Relaxed structures: P4/mmm CoPt(001) on Pnma NdScO3(100)

6 cells of CoPt(001) on 1 of NdScO3(100), with [100] along [001]; the film is strained by +4.3% and −0.1% in the plane and −2.3% along its normal. The learned potential PET-MAD placed the film on the substrate, for up to three pairs of terminations. DFT then relaxed up to 6 Å on each side of the interface, with the rest of the substrate held and the rest of the film rigid, and the same atoms of each slab alone.

The interface (24 Co, 14 Nd, 42 O, 24 Pt and 14 Sc atoms), relaxed in r2SCAN+rVV10:
118
Lattice="5.5714 0 0 0 8.0038 0 0 0 48" pbc="T T F"
O 3.626 0.116 7.23
O 3.626 3.89 7.23
O 0.483 2.003 7.838
Nd 2.861 6.007 7.912
Sc 5.404 0.096 8.176
Sc 5.404 3.91 8.175
O 5.21 6.005 8.19
Nd 2.752 2.006 8.303
O 1.609 4.393 9.3
O 1.608 7.613 9.302
O 4.474 0.385 9.911
O 4.472 3.614 9.909
Nd 0.096 6.004 10.697
O 2.223 2.002 10.813
Sc 2.748 0.015 11.024
Sc 2.747 3.989 11.024
O 3.317 6.004 11.155
Nd 5.493 2.002 11.363
O 1.1 4.459 12.216
O 1.1 7.546 12.216
O 3.886 0.458 12.806
O 3.886 3.544 12.806
Nd 2.701 6.003 13.632
O 0.606 2.001 13.727
Sc 0 0 13.96
Sc 0 4.002 13.96
O 4.965 6.003 14.192
Nd 2.87 2.001 14.287
O 1.685 4.459 15.114
O 1.685 7.546 15.114
O 4.471 0.458 15.704
O 4.471 3.544 15.704
Nd 0.084 6.003 16.53
O 2.179 2.001 16.625
Sc 2.786 0 16.858
Sc 2.786 4.002 16.858
O 3.392 6.003 17.09
Nd 5.487 2.001 17.185
O 1.1 4.459 18.011
O 1.1 7.546 18.011
O 3.886 0.458 18.602
O 3.886 3.544 18.602
Nd 2.701 6.003 19.428
O 0.606 2.001 19.523
Sc 0 0 19.755
Sc 0 4.002 19.755
O 4.965 6.003 19.988
Nd 2.87 2.001 20.083
O 1.685 4.459 20.909
O 1.685 7.546 20.909
O 4.46 0.461 21.476
O 4.457 3.544 21.471
Nd 0.1 6.009 22.318
O 2.215 2.003 22.486
Sc 2.801 4.018 22.641
Sc 2.801 7.995 22.64
O 3.4 6.007 22.84
Nd 5.483 2.008 22.973
O 1.109 4.474 23.8
O 1.117 7.542 23.821
O 3.943 0.384 24.37
O 3.958 3.619 24.362
O 0.504 2.001 25.249
Nd 2.764 6.021 25.178
Nd 2.778 2.009 25.648
Sc 0.059 4.052 25.589
Sc 0.051 7.975 25.598
O 4.979 6.023 25.914
O 1.901 4.246 26.444
O 1.846 7.726 26.553
Co 4.527 6.265 28.023
Co 1.823 6.351 28.125
Co 1.75 0.931 28.198
Co 4.411 0.972 28.212
Co 1.712 3.483 28.18
Co 4.483 3.455 28.207
Pt 0.316 4.9 29.819
Pt 3.111 4.915 29.837
Pt 0.319 7.551 29.899
Pt 3.144 7.566 29.945
Pt 0.346 2.223 29.951
Pt 3.103 2.239 30.015
Co 1.71 0.851 31.741
Co 1.71 3.627 31.73
Co 4.513 3.601 31.732
Co 1.708 6.222 31.729
Co 4.524 6.213 31.716
Co 4.514 0.887 31.752
Pt 0.327 2.237 33.535
Pt 3.112 2.237 33.535
Pt 0.327 4.905 33.535
Pt 3.112 4.905 33.535
Pt 0.327 7.572 33.535
Pt 3.112 7.572 33.535
Co 1.719 0.903 35.349
Co 4.505 0.903 35.349
Co 1.719 3.571 35.349
Co 4.505 3.571 35.349
Co 1.719 6.239 35.349
Co 4.505 6.239 35.349
Pt 0.327 2.237 37.163
Pt 3.112 2.237 37.163
Pt 0.327 4.905 37.163
Pt 3.112 4.905 37.163
Pt 0.327 7.572 37.163
Pt 3.112 7.572 37.163
Co 1.719 0.903 38.976
Co 4.505 0.903 38.976
Co 1.719 3.571 38.976
Co 4.505 3.571 38.976
Co 1.719 6.239 38.976
Co 4.505 6.239 38.976
Pt 0.327 2.237 40.79
Pt 3.112 2.237 40.79
Pt 0.327 4.905 40.79
Pt 3.112 4.905 40.79
Pt 0.327 7.572 40.79
Pt 3.112 7.572 40.79

The strained slab of P4/mmm CoPt(001) alone (24 Co and 24 Pt atoms), relaxed in r2SCAN+rVV10:
48
Lattice="5.5714 0 0 0 8.0038 0 0 0 25.92" pbc="T T F"
Co 1.73 1.011 6.669
Co 4.516 1.011 6.669
Co 1.73 3.679 6.669
Co 4.516 3.679 6.669
Co 1.73 6.347 6.669
Co 4.516 6.347 6.669
Pt 0.338 2.345 8.431
Pt 3.123 2.345 8.431
Pt 0.338 5.013 8.431
Pt 3.123 5.013 8.431
Pt 0.338 7.681 8.431
Pt 3.123 7.681 8.431
Co 1.731 1.011 10.237
Co 4.516 1.011 10.237
Co 1.731 3.679 10.237
Co 4.516 3.679 10.237
Co 1.731 6.347 10.237
Co 4.516 6.347 10.237
Pt 0.338 2.345 12.053
Pt 3.123 2.345 12.053
Pt 0.338 5.013 12.053
Pt 3.123 5.013 12.053
Pt 0.338 7.681 12.053
Pt 3.123 7.681 12.053
Co 1.73 1.011 13.867
Co 4.516 1.011 13.867
Co 1.73 3.679 13.867
Co 4.516 3.679 13.867
Co 1.73 6.347 13.867
Co 4.516 6.347 13.867
Pt 0.338 2.345 15.68
Pt 3.123 2.345 15.68
Pt 0.338 5.013 15.68
Pt 3.123 5.013 15.68
Pt 0.338 7.681 15.68
Pt 3.123 7.681 15.68
Co 1.73 1.011 17.494
Co 4.516 1.011 17.494
Co 1.73 3.679 17.494
Co 4.516 3.679 17.494
Co 1.73 6.347 17.494
Co 4.516 6.347 17.494
Pt 0.338 2.345 19.308
Pt 3.123 2.345 19.308
Pt 0.338 5.013 19.308
Pt 3.123 5.013 19.308
Pt 0.338 7.681 19.308
Pt 3.123 7.681 19.308

The strained slab of P4/mmm CoPt(001) alone (24 Co and 24 Pt atoms), relaxed in r2SCAN+rVV10:
48
Lattice="5.5714 0 0 0 8.0038 0 0 0 25.92" pbc="T T F"
Pt 1.577 1.989 6.673
Pt 4.363 1.989 6.673
Pt 1.577 4.657 6.673
Pt 4.363 4.657 6.673
Pt 1.577 7.325 6.673
Pt 4.363 7.325 6.673
Co 0.182 0.655 8.399
Co 2.968 0.655 8.399
Co 0.182 3.323 8.399
Co 2.968 3.323 8.399
Co 0.182 5.99 8.399
Co 2.968 5.99 8.399
Pt 1.577 1.988 10.278
Pt 4.363 1.988 10.278
Pt 1.577 4.657 10.278
Pt 4.363 4.657 10.278
Pt 1.577 7.324 10.278
Pt 4.363 7.324 10.278
Co 0.185 0.655 12.053
Co 2.971 0.655 12.053
Co 0.185 3.322 12.053
Co 2.971 3.322 12.053
Co 0.185 5.99 12.053
Co 2.971 5.99 12.053
Pt 1.578 1.988 13.867
Pt 4.364 1.988 13.867
Pt 1.578 4.657 13.867
Pt 4.364 4.657 13.867
Pt 1.578 7.324 13.867
Pt 4.364 7.324 13.867
Co 0.185 0.655 15.68
Co 2.971 0.655 15.68
Co 0.185 3.322 15.68
Co 2.971 3.322 15.68
Co 0.185 5.99 15.68
Co 2.971 5.99 15.68
Pt 1.578 1.988 17.494
Pt 4.364 1.988 17.494
Pt 1.578 4.657 17.494
Pt 4.364 4.657 17.494
Pt 1.578 7.324 17.494
Pt 4.364 7.324 17.494
Co 0.185 0.655 19.308
Co 2.971 0.655 19.308
Co 0.185 3.322 19.308
Co 2.971 3.322 19.308
Co 0.185 5.99 19.308
Co 2.971 5.99 19.308
